Relaxed crystal structures

Ba6Sb3O (Cmc21), relaxed in r2SCAN+rVV10:
{"group": "Cmc2_1", "cell": {"a": 13.338, "b": 16.522, "c": 7.938}, "sites": [["Ba", "4a", 0, 0.0456, 0], ["Ba", "4a", 0, 0.2122, 0.4451], ["Ba", "8b", 0.1464, 0.2573, 0.9882], ["Ba", "8b", 0.1529, 0.484, 0.4431], ["Sb", "4a", 0, 0.3772, 0.722], ["Sb", "8b", 0.1792, 0.1049, 0.6746], ["O", "4a", 0, 0.1842, 0.1248]]}

Ba6Bi3O (Cmc21), relaxed in PBEsol:
{"group": "Cmc2_1", "cell": {"a": 13.309, "b": 16.678, "c": 7.989}, "sites": [["Ba", "4a", 0, 0.0506, 0], ["Ba", "4a", 0, 0.2129, 0.4275], ["Ba", "8b", 0.1486, 0.257, 0.9763], ["Ba", "8b", 0.1574, 0.485, 0.4328], ["Bi", "4a", 0, 0.3778, 0.7094], ["Bi", "8b", 0.1766, 0.1051, 0.6654], ["O", "4a", 0, 0.191, 0.1128]]}

Sr6Sb3O (Cmc21), relaxed in r2SCAN+rVV10:
{"group": "Cmc2_1", "cell": {"a": 12.702, "b": 15.627, "c": 7.562}, "sites": [["Sr", "4a", 0, 0.0482, 0], ["Sr", "4a", 0, 0.2163, 0.4404], ["Sr", "8b", 0.1449, 0.2587, 0.9875], ["Sr", "8b", 0.1553, 0.4815, 0.4433], ["Sb", "4a", 0, 0.3814, 0.7254], ["Sb", "8b", 0.179, 0.1058, 0.6719], ["O", "4a", 0, 0.187, 0.1276]]}

Ca6Bi3O (Cmc21), relaxed in r2SCAN+rVV10:
{"group": "Cmc2_1", "cell": {"a": 12.203, "b": 14.95, "c": 7.232}, "sites": [["Ca", "4a", 0, 0.0523, 0], ["Ca", "4a", 0, 0.218, 0.4236], ["Ca", "8b", 0.1427, 0.2579, 0.9844], ["Ca", "8b", 0.1555, 0.4807, 0.434], ["Bi", "4a", 0, 0.3813, 0.7172], ["Bi", "8b", 0.1782, 0.1064, 0.6616], ["O", "4a", 0, 0.1895, 0.1203]]}

Ca6Bi3O (Cc), relaxed in r2SCAN+rVV10:
{"group": "Cc", "cell": {"a": 12.167, "b": 14.959, "c": 7.247, "beta": 92.5}, "sites": [["Ca", "4a", 0, 0.0098, 0], ["Ca", "4a", 0.0105, 0.25, 0.5068], ["Ca", "4a", 0.1611, 0.2811, 0.9665], ["Ca", "4a", 0.168, 0.4458, 0.5407], ["Ca", "4a", 0.3018, 0.2357, 0.5512], ["Ca", "4a", 0.3182, 0.0353, 0.9663], ["Bi", "4a", 0.1583, 0.1141, 0.2716], ["Bi", "4a", 0.3472, 0.3838, 0.2272], ["Bi", "4a", 0.4926, 0.0946, 0.6846], ["O", "4a", 0.1559, 0.3092, 0.661]]}
